Relaxed structures: Fm-3m Pd(100) on R-3 Pd20Te7(01-12)

12 cells of Pd(100) on 1 of Pd20Te7(01-12), with [010] along [01-1-1]; the film is strained by +1.6% and +0.3% in the plane and −1.4% along its normal. The learned potential PET-MAD placed the film on the substrate, for up to three pairs of terminations. DFT then relaxed up to 6 Å on each side of the interface, with the rest of the substrate held and the rest of the film rigid, and the same atoms of each slab alone.

The interface (132 Pd and 21 Te atoms), relaxed in r2SCAN+rVV10:
153
Lattice="7.8188 0 0 0 11.8794 0 0 0 38.4" pbc="T T F"
Te 1.321 11.022 6.756
Te 2.837 3.583 7.045
Pd 5.22 5.284 7.192
Pd 6.743 9.82 7.326
Pd 0.181 4.466 7.38
Pd 3.867 10.299 7.373
Pd 2.418 6.141 7.629
Te 4.48 7.787 7.596
Pd 0.041 1.414 7.707
Pd 2.87 0.985 8.01
Pd 5.25 2.65 8.013
Pd 7.118 7.147 8.089
Pd 1.672 8.762 8.212
Te 5.574 0.11 8.473
Pd 1.569 3.154 9.394
Pd 0.256 11.03 9.387
Te 6.569 4.438 9.474
Pd 3.894 4.671 9.551
Pd 5.538 9.069 9.72
Pd 0.96 5.911 9.906
Pd 3.05 10.635 9.954
Pd 3.361 7.412 10.142
Pd 6.931 1.957 10.378
Te 0.229 8.479 10.354
Pd 4.068 1.905 10.477
Te 1.62 0.926 10.732
Pd 6.087 6.548 11.014
Pd 5.947 11.323 11.26
Te 2.584 4.988 11.756
Pd 0.102 4.055 11.984
Pd 5.093 4.122 12.037
Te 4.03 9.339 12.005
Pd 0.887 10.493 12.086
Pd 3.351 0 12.481
Pd 1.085 7.178 12.522
Te 5.477 1.588 12.796
Pd 6.494 8.679 12.803
Pd 0.374 1.343 12.97
Pd 3.971 6.862 13.011
Pd 2.927 2.729 13.202
Te 6.613 5.94 13.663
Pd 2.481 9.15 14.123
Pd 1.437 5.018 14.315
Pd 5.034 10.537 14.356
Pd 6.732 3.2 14.522
Te 7.75 10.291 14.529
Pd 2.057 0 14.845
Pd 4.322 4.702 14.803
Pd 4.521 1.387 15.24
Te 1.377 2.54 15.321
Pd 0.314 7.757 15.289
Pd 5.305 7.825 15.341
Te 2.851 6.866 15.603
Pd 7.207 0.606 15.911
Pd 7.116 5.381 16.343
Te 3.635 10.766 16.561
Te 5.246 3.381 16.881
Pd 6.231 10.021 16.997
Pd 2.014 4.56 17.054
Pd 1.213 9.943 17.281
Pd 2.015 0.875 17.547
Pd 7.679 2.832 17.582
Pd 4.464 5.837 17.556
Pd 1.452 7.225 17.739
Pd 4.928 0.685 17.836
Te 6.637 7.555 17.857
Pd 3.94 8.52 17.876
Te 7.522 11.815 18.575
Pd 3.554 2.953 18.707
Pd 6.135 4.489 19.375
Te 0.934 4.652 19.503
Pd 6.305 1.867 19.849
Pd 1.214 2.142 19.933
Pd 7.52 9.028 19.899
Pd 3.471 5.155 20.129
Pd 5.469 7.027 20.111
Pd 5.503 10.881 20.051
Pd 1.644 11.034 20.087
Pd 1.52 7.061 20.329
Te 3.659 0.983 20.391
Te 3.481 8.873 20.423
Pd 3.525 3.009 22.009
Pd 5.516 4.926 22.012
Pd 7.411 2.962 22.063
Pd 1.505 4.902 22.089
Pd 7.371 6.932 22.097
Pd 5.555 8.954 22.104
Pd 7.43 10.938 22.082
Pd 5.525 0.987 22.231
Pd 3.564 6.916 22.194
Pd 1.466 8.989 22.165
Pd 3.53 10.891 22.168
Pd 1.527 0.971 22.267
Pd 5.468 3.008 24.043
Pd 3.522 4.929 24.015
Pd 7.4 4.944 24.032
Pd 1.535 6.913 24.028
Pd 3.527 1.01 24.101
Pd 7.417 1.015 24.113
Pd 1.556 2.994 24.058
Pd 5.486 6.914 24.056
Pd 3.517 8.915 24.067
Pd 7.409 8.903 24.082
Pd 1.533 10.887 24.116
Pd 5.496 10.876 24.099
Pd 1.565 1.005 25.992
Pd 5.463 1.005 25.989
Pd 3.515 2.988 25.981
Pd 7.417 2.993 25.986
Pd 1.564 4.955 25.959
Pd 5.456 4.956 25.976
Pd 3.506 6.919 25.959
Pd 7.424 6.916 25.977
Pd 1.561 8.89 25.979
Pd 5.456 8.892 25.987
Pd 3.514 10.887 25.985
Pd 7.418 10.887 26.003
Pd 3.511 0.991 27.879
Pd 7.42 0.991 27.879
Pd 1.556 2.971 27.879
Pd 5.466 2.971 27.879
Pd 3.511 4.951 27.879
Pd 7.42 4.951 27.879
Pd 1.556 6.931 27.879
Pd 5.466 6.931 27.879
Pd 3.511 8.911 27.879
Pd 7.42 8.911 27.879
Pd 1.556 10.891 27.879
Pd 5.466 10.891 27.879
Pd 1.556 0.991 29.779
Pd 5.466 0.991 29.779
Pd 3.511 2.971 29.779
Pd 7.42 2.971 29.779
Pd 1.556 4.95 29.779
Pd 5.466 4.95 29.779
Pd 3.511 6.93 29.779
Pd 7.42 6.93 29.779
Pd 1.556 8.91 29.779
Pd 5.466 8.91 29.779
Pd 3.511 10.89 29.779
Pd 7.42 10.89 29.779
Pd 3.511 0.99 31.668
Pd 7.42 0.99 31.668
Pd 1.556 2.97 31.668
Pd 5.465 2.97 31.668
Pd 3.511 4.95 31.668
Pd 7.42 4.95 31.668
Pd 1.556 6.93 31.668
Pd 5.465 6.93 31.668
Pd 3.511 8.91 31.668
Pd 7.42 8.91 31.668
Pd 1.556 10.89 31.668
Pd 5.465 10.89 31.668

The slab of R-3 Pd20Te7(01-12) alone (60 Pd and 21 Te atoms), relaxed in r2SCAN+rVV10:
81
Lattice="7.8188 0 0 0 11.8794 0 0 0 26.88" pbc="T T F"
Te 1.321 11.022 6.534
Te 2.837 3.583 6.823
Pd 5.22 5.284 6.969
Pd 6.743 9.82 7.104
Pd 0.181 4.466 7.157
Pd 3.867 10.299 7.151
Pd 2.418 6.141 7.406
Te 4.48 7.787 7.374
Pd 0.041 1.414 7.484
Pd 2.87 0.985 7.788
Pd 5.25 2.65 7.791
Pd 7.118 7.147 7.867
Pd 1.672 8.762 7.99
Te 5.574 0.11 8.251
Pd 1.569 3.154 9.171
Pd 0.256 11.03 9.165
Te 6.569 4.438 9.252
Pd 3.894 4.671 9.328
Pd 5.538 9.069 9.498
Pd 0.96 5.911 9.684
Pd 3.05 10.635 9.732
Pd 3.361 7.412 9.919
Te 0.229 8.479 10.132
Pd 6.931 1.957 10.155
Pd 4.068 1.905 10.255
Te 1.62 0.926 10.51
Pd 6.087 6.548 10.791
Pd 5.947 11.323 11.038
Te 2.584 4.988 11.534
Pd 0.102 4.055 11.762
Pd 5.093 4.122 11.814
Te 4.03 9.339 11.782
Pd 0.887 10.493 11.864
Pd 3.351 0 12.259
Pd 1.085 7.178 12.3
Te 5.477 1.588 12.574
Pd 6.494 8.679 12.581
Pd 0.374 1.343 12.748
Pd 3.971 6.862 12.789
Pd 2.927 2.729 12.98
Te 6.613 5.94 13.441
Pd 2.481 9.15 13.901
Pd 1.437 5.018 14.093
Pd 5.034 10.537 14.133
Pd 6.732 3.2 14.3
Te 7.75 10.291 14.307
Pd 2.057 0 14.622
Pd 4.322 4.702 14.581
Pd 4.521 1.387 15.018
Te 1.377 2.54 15.099
Pd 0.314 7.757 15.067
Pd 5.305 7.825 15.119
Te 2.838 6.887 15.33
Pd 7.286 0.578 15.928
Pd 7.18 5.354 16.092
Te 3.789 10.916 16.366
Pd 1.369 9.944 16.616
Pd 6.305 9.906 16.701
Te 5.18 3.417 16.767
Pd 2.129 4.474 16.93
Pd 2.235 1.207 17.178
Pd 4.505 6.012 17.189
Pd 7.694 2.894 17.407
Pd 1.579 7.235 17.553
Pd 4.995 0.87 17.688
Te 6.681 7.444 17.682
Pd 3.952 8.74 17.833
Te 7.761 11.802 18.532
Pd 3.705 3.068 18.896
Pd 6.091 4.68 19.05
Pd 0.195 9.251 19.067
Pd 2.62 10.894 19.085
Pd 5.517 10.642 19.372
Te 1.005 4.102 19.482
Pd 3.097 5.716 19.491
Pd 6.439 1.909 19.711
Pd 1.548 1.586 19.806
Pd 5.318 7.413 19.821
Pd 0.236 6.57 19.884
Te 2.507 8.235 20.008
Te 4.076 0.827 20.42

The strained slab of Fm-3m Pd(100) alone (72 Pd atoms), relaxed in r2SCAN+rVV10:
72
Lattice="7.8188 0 0 0 11.8794 0 0 0 23.04" pbc="T T F"
Pd 1.536 0.986 6.781
Pd 5.447 0.988 6.781
Pd 3.489 2.966 6.781
Pd 7.402 2.966 6.78
Pd 1.535 4.946 6.781
Pd 5.445 4.946 6.779
Pd 3.49 6.926 6.78
Pd 7.4 6.927 6.78
Pd 1.536 8.908 6.78
Pd 5.443 8.907 6.783
Pd 3.492 10.888 6.782
Pd 7.399 10.888 6.781
Pd 3.49 0.987 8.671
Pd 7.4 0.988 8.671
Pd 1.536 2.966 8.671
Pd 5.445 2.967 8.669
Pd 3.49 4.947 8.67
Pd 7.4 4.947 8.672
Pd 1.535 6.927 8.67
Pd 5.445 6.925 8.67
Pd 3.49 8.906 8.67
Pd 7.4 8.907 8.67
Pd 1.535 10.886 8.671
Pd 5.445 10.887 8.672
Pd 1.535 0.985 10.572
Pd 5.444 0.987 10.572
Pd 3.49 2.966 10.571
Pd 7.399 2.966 10.572
Pd 1.535 4.946 10.571
Pd 5.444 4.945 10.571
Pd 3.49 6.925 10.571
Pd 7.398 6.926 10.572
Pd 1.534 8.905 10.572
Pd 5.444 8.905 10.571
Pd 3.49 10.884 10.571
Pd 7.399 10.885 10.572
Pd 3.49 0.985 12.472
Pd 7.399 0.985 12.472
Pd 1.535 2.965 12.472
Pd 5.444 2.965 12.472
Pd 3.49 4.945 12.472
Pd 7.399 4.945 12.472
Pd 1.535 6.925 12.472
Pd 5.444 6.925 12.472
Pd 3.49 8.905 12.472
Pd 7.399 8.905 12.472
Pd 1.535 10.884 12.472
Pd 5.444 10.884 12.472
Pd 1.535 0.984 14.372
Pd 5.444 0.984 14.372
Pd 3.49 2.964 14.372
Pd 7.399 2.964 14.372
Pd 1.535 4.944 14.372
Pd 5.444 4.944 14.372
Pd 3.49 6.924 14.372
Pd 7.399 6.924 14.372
Pd 1.535 8.904 14.372
Pd 5.444 8.904 14.372
Pd 3.49 10.884 14.372
Pd 7.399 10.884 14.372
Pd 3.489 0.984 16.261
Pd 7.399 0.984 16.261
Pd 1.535 2.964 16.261
Pd 5.444 2.964 16.261
Pd 3.489 4.944 16.261
Pd 7.399 4.944 16.261
Pd 1.535 6.923 16.261
Pd 5.444 6.923 16.261
Pd 3.489 8.903 16.261
Pd 7.399 8.903 16.261
Pd 1.535 10.883 16.261
Pd 5.444 10.883 16.261

The interface (132 Pd and 21 Te atoms), relaxed in r2SCAN+rVV10:
153
Lattice="7.8188 0 0 0 11.8794 0 0 0 38.4" pbc="T T F"
Pd 6.044 0.239 6.701
Te 1.178 11.117 6.984
Te 2.873 3.631 7.348
Pd 5.202 5.297 7.41
Pd 6.805 9.594 7.433
Pd 3.806 10.341 7.54
Pd 0.192 4.473 7.665
Te 4.49 7.831 7.802
Pd 0.254 1.62 7.88
Pd 2.416 6.194 7.881
Pd 2.935 1.041 8.241
Pd 5.372 2.642 8.233
Pd 7.082 7.085 8.394
Pd 1.619 8.809 8.428
Te 5.32 0.082 9.091
Pd 0.113 11.08 9.561
Pd 1.622 3.198 9.738
Te 6.603 4.419 9.771
Pd 3.956 4.715 9.784
Pd 5.551 9.194 9.931
Pd 0.982 5.955 10.169
Pd 2.961 10.611 10.194
Pd 3.398 7.483 10.331
Pd 6.952 1.875 10.583
Te 0.219 8.493 10.602
Pd 4.067 1.952 10.754
Te 1.594 0.897 10.983
Pd 6.062 6.584 11.241
Pd 6.033 11.261 11.751
Te 2.585 4.987 11.966
Pd 0.102 4.055 12.248
Pd 5.093 4.122 12.3
Te 4.03 9.339 12.268
Pd 0.887 10.493 12.349
Pd 3.351 0 12.745
Pd 1.085 7.178 12.786
Te 5.477 1.588 13.06
Pd 6.494 8.679 13.067
Pd 0.374 1.343 13.233
Pd 3.971 6.862 13.274
Pd 2.927 2.729 13.466
Te 6.613 5.94 13.926
Pd 2.481 9.15 14.387
Pd 1.437 5.018 14.578
Pd 5.034 10.537 14.619
Pd 6.732 3.2 14.786
Te 7.75 10.291 14.793
Pd 2.057 0 15.108
Pd 4.322 4.702 15.067
Pd 4.546 1.408 15.546
Pd 0.311 7.738 15.452
Te 1.397 2.506 15.623
Pd 5.317 7.813 15.554
Te 2.833 6.893 15.864
Pd 7.209 0.664 16.043
Pd 7.194 5.338 16.588
Te 3.761 11.085 16.943
Pd 1.307 9.795 17.149
Pd 6.254 10.112 17.14
Te 5.21 3.392 17.27
Pd 2.143 4.47 17.278
Pd 4.575 5.889 17.711
Pd 7.692 2.879 17.83
Pd 1.656 0.633 17.87
Te 6.619 7.582 17.91
Pd 3.847 8.629 17.972
Pd 1.369 6.991 18.073
Pd 5.494 0.817 18.274
Pd 3.264 2.567 18.876
Te 7.69 11.006 19.214
Pd 7.171 5.456 19.56
Pd 2.404 10.385 19.835
Pd 5.305 10.248 19.936
Pd 5.78 3.142 20.028
Te 1.275 3.859 19.997
Pd 3.661 5.095 20.144
Pd 0.058 8.538 20.105
Pd 0.159 1.412 20.172
Pd 5.346 7.35 20.156
Te 2.721 7.666 20.182
Te 3.949 0.717 20.545
Pd 7.747 10.85 21.918
Pd 1.896 0.934 22.138
Pd 5.923 1.024 22.099
Pd 3.861 2.98 22.082
Pd 5.767 5 22.069
Pd 7.698 6.839 22.143
Pd 7.724 3.111 22.17
Pd 1.884 5.008 22.245
Pd 1.825 8.886 22.25
Pd 5.845 8.869 22.275
Pd 3.854 10.716 22.27
Pd 3.859 6.908 22.361
Pd 7.776 0.981 24.039
Pd 3.874 0.973 24.062
Pd 1.905 2.937 24.076
Pd 5.808 2.963 24.084
Pd 3.868 4.881 24.139
Pd 7.727 4.939 24.142
Pd 1.844 10.877 24.113
Pd 5.867 10.896 24.091
Pd 1.842 6.907 24.182
Pd 5.825 6.895 24.172
Pd 3.851 8.89 24.198
Pd 7.753 8.899 24.153
Pd 1.896 0.977 26.014
Pd 5.814 0.977 26.01
Pd 3.851 2.92 26.029
Pd 7.762 2.93 26.016
Pd 1.894 4.898 26.033
Pd 3.845 6.889 26.049
Pd 1.885 8.91 26.05
Pd 3.852 10.899 26.018
Pd 7.757 10.901 26.04
Pd 5.799 4.9 26.052
Pd 7.75 6.901 26.075
Pd 5.808 8.913 26.05
Pd 3.848 0.967 27.936
Pd 7.758 0.967 27.936
Pd 1.894 2.947 27.936
Pd 5.803 2.947 27.936
Pd 3.848 4.927 27.936
Pd 7.758 4.927 27.936
Pd 1.894 6.907 27.936
Pd 5.803 6.907 27.936
Pd 3.848 8.887 27.936
Pd 7.758 8.887 27.936
Pd 1.894 10.867 27.936
Pd 5.803 10.867 27.936
Pd 1.894 0.967 29.836
Pd 5.803 0.967 29.836
Pd 3.848 2.947 29.836
Pd 7.758 2.947 29.836
Pd 1.894 4.926 29.836
Pd 5.803 4.926 29.836
Pd 3.848 6.906 29.836
Pd 7.758 6.906 29.836
Pd 1.894 8.886 29.836
Pd 5.803 8.886 29.836
Pd 3.848 10.866 29.836
Pd 7.758 10.866 29.836
Pd 3.848 0.966 31.725
Pd 7.758 0.966 31.725
Pd 1.894 2.946 31.725
Pd 5.803 2.946 31.725
Pd 3.848 4.926 31.725
Pd 7.758 4.926 31.725
Pd 1.894 6.906 31.725
Pd 5.803 6.906 31.725
Pd 3.848 8.886 31.725
Pd 7.758 8.886 31.725
Pd 1.894 10.866 31.725
Pd 5.803 10.866 31.725

The slab of R-3 Pd20Te7(01-12) alone (60 Pd and 21 Te atoms), relaxed in r2SCAN+rVV10:
81
Lattice="7.8188 0 0 0 11.8794 0 0 0 28" pbc="T T F"
Pd 6.044 0.239 6.958
Te 1.178 11.117 7.241
Te 2.873 3.631 7.605
Pd 5.202 5.297 7.667
Pd 6.805 9.594 7.69
Pd 3.806 10.341 7.796
Pd 0.192 4.473 7.922
Pd 0.254 1.62 8.137
Pd 2.416 6.194 8.138
Te 4.49 7.831 8.059
Pd 2.935 1.041 8.498
Pd 5.372 2.642 8.49
Pd 7.082 7.085 8.651
Pd 1.619 8.809 8.685
Te 5.32 0.082 9.348
Pd 0.113 11.08 9.818
Pd 1.622 3.198 9.995
Te 6.603 4.419 10.028
Pd 3.956 4.715 10.041
Pd 5.551 9.194 10.188
Pd 0.982 5.955 10.426
Pd 2.961 10.611 10.451
Pd 3.398 7.483 10.588
Pd 6.952 1.875 10.84
Te 0.219 8.493 10.859
Pd 4.067 1.952 11.011
Te 1.594 0.897 11.24
Pd 6.062 6.584 11.498
Pd 6.033 11.261 12.008
Te 2.585 4.987 12.223
Pd 0.102 4.055 12.505
Te 4.03 9.339 12.525
Pd 5.093 4.122 12.557
Pd 0.887 10.493 12.606
Pd 3.351 0 13.002
Pd 1.085 7.178 13.043
Te 5.477 1.588 13.317
Pd 6.494 8.679 13.324
Pd 0.374 1.343 13.491
Pd 3.971 6.862 13.531
Pd 2.927 2.729 13.723
Te 6.613 5.94 14.183
Pd 2.481 9.15 14.644
Pd 1.437 5.018 14.835
Pd 5.034 10.537 14.876
Pd 6.732 3.2 15.043
Te 7.75 10.291 15.05
Pd 4.322 4.702 15.324
Pd 2.057 0 15.365
Pd 4.619 1.383 15.754
Te 1.337 2.55 15.838
Pd 5.303 7.731 15.847
Pd 0.288 7.774 15.759
Te 2.796 6.893 16.099
Pd 7.171 5.374 16.819
Pd 7.394 0.452 16.865
Te 3.796 10.977 17.11
Pd 1.374 9.913 17.325
Pd 6.283 9.805 17.414
Te 5.183 3.413 17.485
Pd 2.055 4.509 17.674
Pd 2.368 1.318 17.855
Pd 4.437 5.962 17.944
Pd 7.677 2.895 18.138
Pd 1.453 7.212 18.361
Pd 3.836 8.706 18.386
Pd 5.063 0.899 18.466
Te 6.632 7.374 18.487
Te 7.638 11.806 19.473
Pd 3.725 3.195 19.629
Pd 6.219 4.839 19.696
Pd 0.156 9.228 19.749
Pd 2.55 10.947 19.748
Pd 5.396 10.546 20.063
Te 0.98 4.214 20.215
Pd 3.029 5.816 20.232
Pd 1.52 1.693 20.408
Pd 6.416 2.085 20.478
Pd 5.147 7.601 20.521
Te 2.531 8.377 20.675
Te 4.03 0.898 21.07

The interface (132 Pd and 21 Te atoms), relaxed in r2SCAN+rVV10:
153
Lattice="7.8188 0 0 0 11.8794 0 0 0 38.4" pbc="T T F"
Te 0.153 4.995 6.683
Te 1.638 9.397 7.038
Pd 5.575 3.742 7.204
Pd 2.67 4.21 7.336
Pd 6.882 10.254 7.275
Pd 1.182 0.109 7.482
Te 3.232 1.69 7.5
Pd 6.714 7.321 7.657
Pd 5.75 1.031 8.043
Pd 1.71 6.833 7.969
Pd 4.065 8.57 7.968
Pd 0.402 2.693 8.109
Te 4.406 5.993 8.273
Pd 6.856 5.026 9.259
Te 5.374 10.419 9.302
Pd 2.744 10.622 9.334
Pd 0.379 9.119 9.41
Pd 4.317 3.093 9.579
Pd 7.589 0.016 9.783
Pd 1.777 4.607 9.859
Pd 2.172 1.433 10.032
Te 6.805 2.538 10.28
Pd 5.705 7.93 10.284
Pd 2.826 7.884 10.396
Te 0.393 6.821 10.604
Pd 4.875 0.597 10.921
Pd 4.671 5.419 11.015
Te 1.391 10.92 11.608
Te 2.824 3.399 11.887
Pd 6.715 9.994 11.867
Pd 3.888 10.062 11.919
Pd 7.5 4.553 11.968
Pd 7.698 1.238 12.405
Pd 2.145 5.94 12.364
Pd 5.289 2.739 12.686
Te 4.271 7.528 12.679
Pd 2.765 0.922 12.894
Pd 6.987 7.282 12.853
Pd 1.721 8.669 13.085
Te 5.408 0 13.546
Pd 1.275 3.21 14.006
Pd 3.828 4.597 14.238
Pd 0.231 10.957 14.197
Te 6.544 4.351 14.412
Pd 5.526 9.14 14.405
Pd 0.851 5.94 14.727
Pd 3.117 10.641 14.686
Pd 3.315 7.326 15.123
Pd 6.927 1.817 15.172
Pd 4.1 1.885 15.224
Te 0.172 8.48 15.204
Te 1.614 0.904 15.556
Pd 5.999 6.617 15.586
Pd 5.959 11.248 16.261
Te 2.601 5.011 16.47
Pd 0.14 3.975 16.726
Pd 5.065 4.084 16.865
Te 4.03 9.332 16.855
Pd 0.909 10.296 17.006
Pd 1.255 7.178 17.34
Pd 2.561 2.672 17.643
Pd 6.531 8.69 17.576
Pd 3.233 11.705 17.553
Pd 0.121 1.068 17.728
Te 5.255 1.505 17.74
Pd 4.178 6.765 17.722
Te 6.791 5.987 18.137
Pd 2.569 8.958 19.02
Pd 6.653 3.275 19.088
Pd 1.23 4.796 19.38
Pd 4.04 4.081 19.735
Pd 1.412 11.36 19.694
Pd 3.556 1.378 19.868
Te 7.034 10.017 19.941
Te 1.101 2.217 19.968
Pd 5.215 8.034 19.987
Pd 6.343 0.819 20.146
Te 3.075 6.484 20.144
Pd 0.391 7.484 20.079
Pd 4.356 10.713 20.121
Pd 6.302 5.473 20.522
Pd 2.491 3.239 21.964
Pd 6.312 3.214 22.013
Pd 0.531 9.344 22.12
Pd 0.449 1.158 22.164
Pd 0.562 5.275 22.155
Pd 4.307 5.33 22.228
Pd 2.531 11.197 22.157
Pd 4.469 1.234 22.264
Pd 2.32 7.375 22.319
Pd 6.41 7.37 22.347
Pd 4.335 9.167 22.301
Pd 6.271 11.089 22.27
Pd 0.488 3.259 24.02
Pd 2.445 1.323 24.085
Pd 6.367 1.316 24.13
Pd 4.388 3.283 24.057
Pd 2.404 5.216 24.121
Pd 6.363 5.212 24.06
Pd 0.504 11.216 24.141
Pd 0.479 7.242 24.206
Pd 4.381 7.243 24.18
Pd 6.359 9.241 24.217
Pd 2.39 9.272 24.208
Pd 4.363 11.2 24.2
Pd 0.486 1.337 26.03
Pd 4.395 1.332 26.041
Pd 2.437 3.273 26.027
Pd 6.345 3.288 26.025
Pd 0.473 5.22 26.036
Pd 4.388 5.234 26.016
Pd 2.431 7.223 26.059
Pd 6.338 7.209 26.056
Pd 0.476 9.23 26.091
Pd 4.383 9.225 26.078
Pd 2.423 11.245 26.076
Pd 6.355 11.232 26.055
Pd 2.433 1.305 27.949
Pd 6.343 1.305 27.949
Pd 0.479 3.285 27.949
Pd 4.388 3.285 27.949
Pd 2.433 5.265 27.949
Pd 6.343 5.265 27.949
Pd 0.479 7.245 27.949
Pd 4.388 7.245 27.949
Pd 2.433 9.225 27.949
Pd 6.343 9.225 27.949
Pd 0.479 11.205 27.949
Pd 4.388 11.205 27.949
Pd 0.479 1.305 29.849
Pd 4.388 1.305 29.849
Pd 2.433 3.284 29.849
Pd 6.343 3.284 29.849
Pd 0.479 5.264 29.849
Pd 4.388 5.264 29.849
Pd 2.433 7.244 29.849
Pd 6.343 7.244 29.849
Pd 0.479 9.224 29.849
Pd 4.388 9.224 29.849
Pd 2.433 11.204 29.849
Pd 6.343 11.204 29.849
Pd 2.433 1.304 31.739
Pd 6.342 1.304 31.739
Pd 0.478 3.284 31.739
Pd 4.388 3.284 31.739
Pd 2.433 5.264 31.739
Pd 6.342 5.264 31.739
Pd 0.478 7.244 31.739
Pd 4.388 7.244 31.739
Pd 2.433 9.224 31.739
Pd 6.342 9.224 31.739
Pd 0.478 11.204 31.739
Pd 4.388 11.204 31.739

The slab of R-3 Pd20Te7(01-12) alone (60 Pd and 21 Te atoms), relaxed in r2SCAN+rVV10:
81
Lattice="7.8188 0 0 0 11.8794 0 0 0 28" pbc="T T F"
Te 0.153 4.995 6.988
Te 1.638 9.397 7.343
Pd 5.575 3.742 7.509
Pd 2.67 4.21 7.641
Pd 6.882 10.254 7.58
Pd 1.182 0.109 7.787
Te 3.232 1.69 7.805
Pd 6.714 7.321 7.961
Pd 5.75 1.031 8.348
Pd 1.71 6.833 8.274
Pd 4.065 8.57 8.273
Pd 0.402 2.693 8.414
Te 4.406 5.993 8.578
Pd 6.856 5.026 9.564
Te 5.374 10.419 9.607
Pd 2.744 10.622 9.639
Pd 0.379 9.119 9.715
Pd 4.317 3.093 9.883
Pd 7.589 0.016 10.088
Pd 1.777 4.607 10.164
Pd 2.172 1.433 10.337
Te 6.805 2.538 10.585
Pd 5.705 7.93 10.589
Pd 2.826 7.884 10.7
Te 0.393 6.821 10.909
Pd 4.875 0.597 11.226
Pd 4.671 5.419 11.32
Te 1.391 10.92 11.913
Te 2.824 3.399 12.192
Pd 6.715 9.994 12.172
Pd 3.888 10.062 12.224
Pd 7.5 4.553 12.273
Pd 7.698 1.238 12.71
Pd 2.145 5.94 12.669
Pd 5.289 2.739 12.991
Te 4.271 7.528 12.984
Pd 2.765 0.922 13.199
Pd 6.987 7.282 13.158
Pd 1.721 8.669 13.39
Te 5.408 0 13.851
Pd 1.275 3.21 14.311
Pd 3.828 4.597 14.543
Pd 0.231 10.957 14.502
Te 6.544 4.351 14.717
Pd 5.526 9.14 14.71
Pd 0.851 5.94 15.032
Pd 3.117 10.641 14.991
Pd 3.315 7.326 15.428
Pd 6.927 1.817 15.477
Pd 4.1 1.885 15.529
Te 0.172 8.48 15.509
Te 1.621 0.955 15.732
Pd 5.997 6.593 15.988
Pd 5.997 11.242 16.548
Te 2.603 5.033 16.802
Pd 0.174 3.953 17.015
Pd 5.098 4.053 17.137
Te 3.99 9.351 17.166
Pd 0.885 10.311 17.422
Pd 3.232 0.045 17.589
Pd 1.217 7.198 17.58
Pd 6.478 8.66 17.843
Pd 0.315 1.194 17.962
Te 5.439 1.508 18.026
Pd 2.665 2.756 18.12
Pd 4.078 6.743 18.149
Te 6.702 5.874 18.637
Pd 2.583 8.937 19.32
Pd 4.862 10.67 19.418
Pd 6.695 3.276 19.495
Pd 1.329 4.901 19.482
Pd 4.081 4.42 19.862
Te 7.548 9.97 19.945
Pd 1.857 11.558 19.915
Pd 4.068 1.485 20.161
Pd 6.823 0.591 20.296
Te 1.266 2.242 20.349
Pd 0.416 7.478 20.255
Pd 5.237 8.078 20.287
Te 2.998 6.675 20.787
Pd 6.235 5.609 21.05
